Relaxed structures from a DFT study of the etch step *WO + *O → WO2(g) (the W is an adatom, and takes O from the terrace) on W(110) with 3.5 O per nm² on its terrace

They can include metastable forms and reference structures, such as a clean host or a free molecule. Learned potentials proposed many of the starting structures, and made any amorphous part.

A slab (O5W65), relaxed in r2SCAN+rVV10 with the first 32 atoms held:
70
Lattice="10.9511 0 0 -3.6504 10.3248 0 0 0 22.5" pbc="T T F"
W 0.913 1.291 6
W 3.65 1.291 6
W 6.388 1.291 6
W 9.126 1.291 6
W 0 3.872 6
W 2.738 3.872 6
W 5.475 3.872 6
W 8.213 3.872 6
W -0.913 6.453 6
W 1.825 6.453 6
W 4.563 6.453 6
W 7.301 6.453 6
W -1.825 9.034 6
W 0.913 9.034 6
W 3.65 9.034 6
W 6.388 9.034 6
W 0 0 8.235
W 2.738 0 8.235
W 5.476 0 8.235
W 8.213 0 8.235
W -0.913 2.581 8.235
W 1.825 2.581 8.235
W 4.563 2.581 8.235
W 7.301 2.581 8.235
W -1.825 5.162 8.235
W 0.913 5.162 8.235
W 3.65 5.162 8.235
W 6.388 5.162 8.235
W -2.738 7.744 8.235
W 0 7.744 8.235
W 2.738 7.744 8.235
W 5.475 7.744 8.235
W 2.732 3.862 10.45
W 7.327 6.477 10.442
W 0.899 1.289 10.501
W 3.653 1.269 10.478
W 6.366 1.301 10.513
W 9.113 1.293 10.496
W -0.009 3.881 10.496
W 5.456 3.858 10.465
W 8.199 3.872 10.457
W -0.899 6.454 10.493
W 1.821 6.47 10.47
W 4.584 6.468 10.469
W -1.824 9.042 10.488
W 0.918 9.032 10.452
W 3.647 9.041 10.492
W 6.377 9.037 10.465
W 3.57 5.188 12.64
W 6.427 5.165 12.624
W 2.693 7.732 12.641
W 8.152 7.779 12.625
W -0.837 10.3 12.63
W 1.872 2.543 12.689
W 7.35 2.599 12.739
W 9.944 2.693 12.67
W 0.936 5.096 12.712
W 9.056 5.205 12.702
W -0.004 7.758 12.688
W 5.458 7.752 12.657
W -3.641 10.316 12.698
W 1.842 10.321 12.703
W 4.625 10.287 12.665
W 4.498 2.638 12.774
O 1.443 0.886 13.84
O 6.908 0.948 13.856
O 0.476 3.47 13.864
O -1.397 6.783 13.852
W 5.014 4.703 14.604
O 4.772 2.881 14.75

A slab (O5W65), relaxed in r2SCAN+rVV10 with the first 32 atoms held:
70
Lattice="10.9511 0 0 -3.6504 10.3248 0 0 0 22.5" pbc="T T F"
W 0.913 1.291 6
W 3.65 1.291 6
W 6.388 1.291 6
W 9.126 1.291 6
W 0 3.872 6
W 2.738 3.872 6
W 5.475 3.872 6
W 8.213 3.872 6
W -0.913 6.453 6
W 1.825 6.453 6
W 4.563 6.453 6
W 7.301 6.453 6
W -1.825 9.034 6
W 0.913 9.034 6
W 3.65 9.034 6
W 6.388 9.034 6
W 0 0 8.235
W 2.738 0 8.235
W 5.476 0 8.235
W 8.213 0 8.235
W -0.913 2.581 8.235
W 1.825 2.581 8.235
W 4.563 2.581 8.235
W 7.301 2.581 8.235
W -1.825 5.162 8.235
W 0.913 5.162 8.235
W 3.65 5.162 8.235
W 6.388 5.162 8.235
W -2.738 7.744 8.235
W 0 7.744 8.235
W 2.738 7.744 8.235
W 5.475 7.744 8.235
W 7.317 6.46 10.428
W 0.903 1.286 10.483
W 3.66 1.271 10.456
W 6.363 1.31 10.517
W 9.099 1.299 10.474
W 2.741 3.85 10.462
W -0.016 3.881 10.492
W 5.456 3.861 10.481
W 8.207 3.881 10.482
W -0.906 6.459 10.506
W 1.819 6.467 10.465
W 4.583 6.466 10.46
W -1.814 9.035 10.492
W 0.902 9.046 10.472
W 3.642 9.045 10.48
W 6.389 9.035 10.482
W 10.879 0.041 12.643
W 1.872 2.548 12.599
W 3.594 5.203 12.641
W 2.72 7.746 12.621
W 5.451 0.003 12.703
W 7.365 2.609 12.73
W 10.029 2.591 12.69
W 0.941 5.128 12.714
W 6.447 5.195 12.652
W 9.082 5.254 12.696
W 0.068 7.695 12.721
W 5.435 7.74 12.65
W 8.124 7.771 12.666
W -0.907 10.308 12.678
W 4.596 10.293 12.657
W 4.475 2.615 12.812
O 6.898 0.947 13.842
O 0.52 3.458 13.837
O -2.343 9.357 13.83
O -0.435 6.108 13.9
W 5.001 4.719 14.622
O 4.767 2.896 14.768

A slab (O5W65), relaxed in r2SCAN+rVV10 with the first 32 atoms held:
70
Lattice="10.9511 0 0 -3.6504 10.3248 0 0 0 22.5" pbc="T T F"
W 0.913 1.291 6
W 3.65 1.291 6
W 6.388 1.291 6
W 9.126 1.291 6
W 0 3.872 6
W 2.738 3.872 6
W 5.475 3.872 6
W 8.213 3.872 6
W -0.913 6.453 6
W 1.825 6.453 6
W 4.563 6.453 6
W 7.301 6.453 6
W -1.825 9.034 6
W 0.913 9.034 6
W 3.65 9.034 6
W 6.388 9.034 6
W 0 0 8.235
W 2.738 0 8.235
W 5.476 0 8.235
W 8.213 0 8.235
W -0.913 2.581 8.235
W 1.825 2.581 8.235
W 4.563 2.581 8.235
W 7.301 2.581 8.235
W -1.825 5.162 8.235
W 0.913 5.162 8.235
W 3.65 5.162 8.235
W 6.388 5.162 8.235
W -2.738 7.744 8.235
W 0 7.744 8.235
W 2.738 7.744 8.235
W 5.475 7.744 8.235
W 6.413 9.047 10.448
W 0.914 1.29 10.487
W 3.661 1.29 10.466
W 6.381 1.298 10.505
W 9.118 1.292 10.463
W 2.72 3.846 10.455
W -0.016 3.869 10.485
W 5.47 3.872 10.502
W 8.207 3.873 10.488
W -0.923 6.457 10.493
W 1.813 6.459 10.46
W 4.551 6.464 10.463
W 7.289 6.453 10.461
W -1.823 9.038 10.485
W 0.912 9.042 10.49
W 3.65 9.038 10.488
W 10.915 0.013 12.622
W 1.882 2.578 12.629
W 3.579 5.215 12.63
W 9.025 5.229 12.62
W 0.042 7.701 12.626
W 5.492 7.733 12.639
W 4.619 10.309 12.621
W 2.742 0.041 12.697
W 5.46 0.036 12.698
W -0.886 2.57 12.69
W 7.378 2.572 12.724
W 4.506 2.667 12.698
W 0.873 5.174 12.69
W 8.192 7.727 12.701
W 6.352 5.143 12.75
W 2.665 7.758 12.797
O 6.923 0.871 13.847
O 0.472 3.561 13.846
O -2.257 9.352 13.84
O 5.979 3.445 13.897
W 4.419 6.584 14.606
O 2.957 7.648 14.798

A slab (O3W64), relaxed in r2SCAN+rVV10 with the first 32 atoms held:
67
Lattice="10.9511 0 0 -3.6504 10.3248 0 0 0 22.5" pbc="T T F"
W 0.913 1.291 6
W 3.65 1.291 6
W 6.388 1.291 6
W 9.126 1.291 6
W 0 3.872 6
W 2.738 3.872 6
W 5.475 3.872 6
W 8.213 3.872 6
W -0.913 6.453 6
W 1.825 6.453 6
W 4.563 6.453 6
W 7.301 6.453 6
W -1.825 9.034 6
W 0.913 9.034 6
W 3.65 9.034 6
W 6.388 9.034 6
W 0 0 8.235
W 2.738 0 8.235
W 5.476 0 8.235
W 8.213 0 8.235
W -0.913 2.581 8.235
W 1.825 2.581 8.235
W 4.563 2.581 8.235
W 7.301 2.581 8.235
W -1.825 5.162 8.235
W 0.913 5.162 8.235
W 3.65 5.162 8.235
W 6.388 5.162 8.235
W -2.738 7.744 8.235
W 0 7.744 8.235
W 2.738 7.744 8.235
W 5.475 7.744 8.235
W 0.909 1.288 10.484
W 3.659 1.284 10.466
W 6.387 1.293 10.491
W 9.11 1.295 10.467
W -0.005 3.872 10.485
W 2.735 3.871 10.481
W 5.481 3.872 10.481
W 8.215 3.875 10.48
W 7.302 6.448 10.468
W -0.914 6.456 10.493
W 1.82 6.463 10.468
W 4.564 6.455 10.475
W -1.826 9.039 10.487
W 0.898 9.043 10.48
W 3.644 9.04 10.482
W 6.39 9.034 10.476
W 10.888 0.029 12.635
W 1.88 2.562 12.639
W 4.487 2.629 12.627
W 3.665 5.172 12.625
W 6.391 5.151 12.642
W 9.039 5.239 12.638
W 0.07 7.679 12.636
W 2.731 7.736 12.624
W 5.449 7.748 12.615
W 2.736 0.009 12.697
W 5.452 0.013 12.696
W -0.898 2.586 12.683
W 7.318 2.591 12.698
W 0.898 5.166 12.697
W 8.205 7.749 12.701
W 4.599 10.295 12.652
O 6.89 0.941 13.847
O 0.492 3.531 13.844
O -2.324 9.394 13.846

A slab (O3W64), relaxed in r2SCAN+rVV10 with the first 32 atoms held:
67
Lattice="10.9511 0 0 -3.6504 10.3248 0 0 0 22.5" pbc="T T F"
W 0.913 1.291 6
W 3.65 1.291 6
W 6.388 1.291 6
W 9.126 1.291 6
W 0 3.872 6
W 2.738 3.872 6
W 5.475 3.872 6
W 8.213 3.872 6
W -0.913 6.453 6
W 1.825 6.453 6
W 4.563 6.453 6
W 7.301 6.453 6
W -1.825 9.034 6
W 0.913 9.034 6
W 3.65 9.034 6
W 6.388 9.034 6
W 0 0 8.235
W 2.738 0 8.235
W 5.476 0 8.235
W 8.213 0 8.235
W -0.913 2.581 8.235
W 1.825 2.581 8.235
W 4.563 2.581 8.235
W 7.301 2.581 8.235
W -1.825 5.162 8.235
W 0.913 5.162 8.235
W 3.65 5.162 8.235
W 6.388 5.162 8.235
W -2.738 7.744 8.235
W 0 7.744 8.235
W 2.738 7.744 8.235
W 5.475 7.744 8.235
W 0.925 1.282 10.457
W 3.651 1.283 10.492
W 6.398 1.288 10.456
W 9.136 1.283 10.488
W 0.011 3.865 10.488
W 2.74 3.867 10.487
W 5.479 3.875 10.487
W 8.218 3.868 10.473
W -0.907 6.445 10.456
W 1.825 6.446 10.489
W 4.578 6.443 10.451
W 7.299 6.448 10.487
W -1.818 9.036 10.492
W 0.917 9.031 10.483
W 3.657 9.037 10.489
W 6.393 9.033 10.487
W 4.665 2.528 12.606
W -0.906 2.577 12.616
W 7.328 2.56 12.638
W -1.796 5.144 12.639
W 6.384 5.165 12.643
W -2.654 7.665 12.606
W 2.83 7.679 12.582
W 2.684 0.038 12.666
W 8.165 0.014 12.662
W 1.832 2.565 12.697
W 0.884 5.203 12.662
W 3.668 5.156 12.706
W 0.008 7.743 12.712
W 5.488 7.729 12.706
W -3.633 10.324 12.697
W 1.828 10.317 12.712
O 2.265 4.207 13.85
O 5.914 9.368 13.85
O 0.455 9.358 13.864

A slab (O3W64), relaxed in r2SCAN+rVV10 with the first 32 atoms held:
67
Lattice="10.9511 0 0 -3.6504 10.3248 0 0 0 22.5" pbc="T T F"
W 0.913 1.291 6
W 3.65 1.291 6
W 6.388 1.291 6
W 9.126 1.291 6
W 0 3.872 6
W 2.738 3.872 6
W 5.475 3.872 6
W 8.213 3.872 6
W -0.913 6.453 6
W 1.825 6.453 6
W 4.563 6.453 6
W 7.301 6.453 6
W -1.825 9.034 6
W 0.913 9.034 6
W 3.65 9.034 6
W 6.388 9.034 6
W 0 0 8.235
W 2.738 0 8.235
W 5.476 0 8.235
W 8.213 0 8.235
W -0.913 2.581 8.235
W 1.825 2.581 8.235
W 4.563 2.581 8.235
W 7.301 2.581 8.235
W -1.825 5.162 8.235
W 0.913 5.162 8.235
W 3.65 5.162 8.235
W 6.388 5.162 8.235
W -2.738 7.744 8.235
W 0 7.744 8.235
W 2.738 7.744 8.235
W 5.475 7.744 8.235
W 0.924 1.286 10.464
W 3.658 1.284 10.489
W 6.395 1.291 10.462
W 9.133 1.281 10.483
W 0.008 3.865 10.478
W 2.742 3.867 10.478
W 5.483 3.864 10.472
W 8.209 3.866 10.482
W -0.901 6.444 10.464
W 4.571 6.445 10.467
W 7.301 6.447 10.494
W 1.825 6.453 10.481
W -1.814 9.03 10.488
W 0.917 9.032 10.487
W 3.651 9.04 10.484
W 6.399 9.03 10.5
W -0.89 2.572 12.626
W 1.848 2.551 12.633
W 4.586 2.59 12.625
W 7.314 2.585 12.633
W -1.729 5.102 12.626
W 0.936 5.167 12.644
W 3.663 5.157 12.621
W 2.816 7.686 12.614
W 2.692 0.013 12.658
W 8.159 0.027 12.656
W 6.415 5.175 12.7
W -2.653 7.647 12.666
W 0.004 7.732 12.708
W 5.435 7.771 12.72
W 1.828 10.323 12.697
W 7.305 10.307 12.7
O 6.859 6.828 13.855
O 0.433 9.353 13.858
O 5.879 9.435 13.862

A slab (O5W65), relaxed in r2SCAN+rVV10 with the first 32 atoms held:
70
Lattice="10.9511 0 0 -3.6504 10.3248 0 0 0 22.5" pbc="T T F"
W 0.913 1.291 6
W 3.65 1.291 6
W 6.388 1.291 6
W 9.126 1.291 6
W 0 3.872 6
W 2.738 3.872 6
W 5.475 3.872 6
W 8.213 3.872 6
W -0.913 6.453 6
W 1.825 6.453 6
W 4.563 6.453 6
W 7.301 6.453 6
W -1.825 9.034 6
W 0.913 9.034 6
W 3.65 9.034 6
W 6.388 9.034 6
W 0 0 8.235
W 2.738 0 8.235
W 5.476 0 8.235
W 8.213 0 8.235
W -0.913 2.581 8.235
W 1.825 2.581 8.235
W 4.563 2.581 8.235
W 7.301 2.581 8.235
W -1.825 5.162 8.235
W 0.913 5.162 8.235
W 3.65 5.162 8.235
W 6.388 5.162 8.235
W -2.738 7.744 8.235
W 0 7.744 8.235
W 2.738 7.744 8.235
W 5.475 7.744 8.235
W 2.728 3.844 10.409
W 6.411 9.052 10.409
W 0.917 1.287 10.482
W 3.66 1.28 10.485
W 6.394 1.289 10.486
W 9.129 1.299 10.487
W -0.006 3.866 10.487
W 5.478 3.861 10.487
W 8.202 3.88 10.484
W -0.909 6.448 10.486
W 1.83 6.449 10.49
W 4.568 6.449 10.469
W 7.312 6.454 10.486
W -1.811 9.028 10.485
W 0.951 9.007 10.479
W 3.655 9.031 10.49
W 4.516 2.576 12.634
W 0.987 5.114 12.6
W 3.641 5.114 12.595
W -2.748 7.79 12.634
W 5.518 7.769 12.595
W -0.819 10.259 12.583
W 4.633 10.271 12.6
W 1.832 2.583 12.676
W 7.322 2.568 12.699
W 9.993 2.613 12.665
W -1.806 5.147 12.699
W 0.013 7.727 12.721
W 1.845 10.318 12.721
W 7.302 10.317 12.676
W 6.425 5.136 12.896
W 2.715 7.76 12.96
O 0.487 1.592 13.835
O 5.906 1.64 13.855
O -1.402 6.791 13.855
W 4.588 6.435 14.557
O 6.145 5.335 14.808
O 3.054 7.52 14.877

A slab (O5W65), relaxed in r2SCAN+rVV10 with the first 32 atoms held:
70
Lattice="10.9511 0 0 -3.6504 10.3248 0 0 0 22.5" pbc="T T F"
W 0.913 1.291 6
W 3.65 1.291 6
W 6.388 1.291 6
W 9.126 1.291 6
W 0 3.872 6
W 2.738 3.872 6
W 5.475 3.872 6
W 8.213 3.872 6
W -0.913 6.453 6
W 1.825 6.453 6
W 4.563 6.453 6
W 7.301 6.453 6
W -1.825 9.034 6
W 0.913 9.034 6
W 3.65 9.034 6
W 6.388 9.034 6
W 0 0 8.235
W 2.738 0 8.235
W 5.476 0 8.235
W 8.213 0 8.235
W -0.913 2.581 8.235
W 1.825 2.581 8.235
W 4.563 2.581 8.235
W 7.301 2.581 8.235
W -1.825 5.162 8.235
W 0.913 5.162 8.235
W 3.65 5.162 8.235
W 6.388 5.162 8.235
W -2.738 7.744 8.235
W 0 7.744 8.235
W 2.738 7.744 8.235
W 5.475 7.744 8.235
W 2.719 3.853 10.407
W 6.399 9.058 10.407
W 0.915 1.289 10.482
W 3.658 1.276 10.483
W 6.389 1.287 10.486
W 9.127 1.296 10.492
W -0.005 3.869 10.492
W 5.474 3.865 10.484
W 8.203 3.879 10.483
W -0.909 6.453 10.486
W 1.824 6.454 10.492
W 4.563 6.453 10.466
W 7.306 6.457 10.484
W -1.809 9.032 10.483
W 0.947 9.01 10.482
W 3.649 9.035 10.492
W 4.528 2.603 12.617
W 0.972 5.092 12.622
W 3.625 5.129 12.592
W 5.499 7.78 12.591
W 8.182 7.769 12.616
W -0.866 10.292 12.619
W 4.649 10.293 12.622
W 5.476 0.001 12.712
W 1.857 2.579 12.668
W 7.316 2.574 12.703
W 9.952 2.643 12.656
W -1.813 5.151 12.703
W -0.001 7.742 12.713
W -3.638 10.295 12.667
W 6.414 5.144 12.888
W 2.695 7.774 12.968
O 1.341 0.987 13.82
O 5.893 1.661 13.849
O -1.427 6.796 13.849
W 4.586 6.437 14.554
O 6.142 5.337 14.804
O 3.051 7.522 14.879

A slab (O5W65), relaxed in r2SCAN+rVV10 with the first 32 atoms held:
70
Lattice="10.9511 0 0 -3.6504 10.3248 0 0 0 22.5" pbc="T T F"
W 0.913 1.291 6
W 3.65 1.291 6
W 6.388 1.291 6
W 9.126 1.291 6
W 0 3.872 6
W 2.738 3.872 6
W 5.475 3.872 6
W 8.213 3.872 6
W -0.913 6.453 6
W 1.825 6.453 6
W 4.563 6.453 6
W 7.301 6.453 6
W -1.825 9.034 6
W 0.913 9.034 6
W 3.65 9.034 6
W 6.388 9.034 6
W 0 0 8.235
W 2.738 0 8.235
W 5.476 0 8.235
W 8.213 0 8.235
W -0.913 2.581 8.235
W 1.825 2.581 8.235
W 4.563 2.581 8.235
W 7.301 2.581 8.235
W -1.825 5.162 8.235
W 0.913 5.162 8.235
W 3.65 5.162 8.235
W 6.388 5.162 8.235
W -2.738 7.744 8.235
W 0 7.744 8.235
W 2.738 7.744 8.235
W 5.475 7.744 8.235
W 2.71 3.849 10.426
W 6.405 9.063 10.42
W 0.907 1.294 10.477
W 3.664 1.272 10.474
W 6.388 1.286 10.49
W 9.113 1.306 10.473
W -0.017 3.875 10.494
W 5.473 3.864 10.484
W 8.195 3.872 10.488
W -0.9 6.449 10.496
W 1.831 6.461 10.478
W 4.566 6.455 10.463
W 7.31 6.456 10.482
W -1.801 9.03 10.477
W 0.949 9.008 10.493
W 3.653 9.035 10.491
W 2.724 0.009 12.605
W 1.883 2.533 12.631
W 4.522 2.589 12.626
W 3.625 5.143 12.579
W 5.491 7.769 12.596
W 8.19 7.796 12.63
W -3.64 10.305 12.596
W 4.628 10.294 12.617
W 7.33 2.567 12.696
W 10.022 2.613 12.692
W 0.972 5.129 12.689
W 9.069 5.189 12.692
W 0.016 7.708 12.71
W 1.834 10.311 12.714
W 6.413 5.149 12.907
W 2.695 7.763 12.957
O 5.876 1.672 13.845
O 0.547 3.509 13.843
O -1.459 6.806 13.858
W 4.563 6.431 14.559
O 6.126 5.332 14.812
O 3.04 7.515 14.884
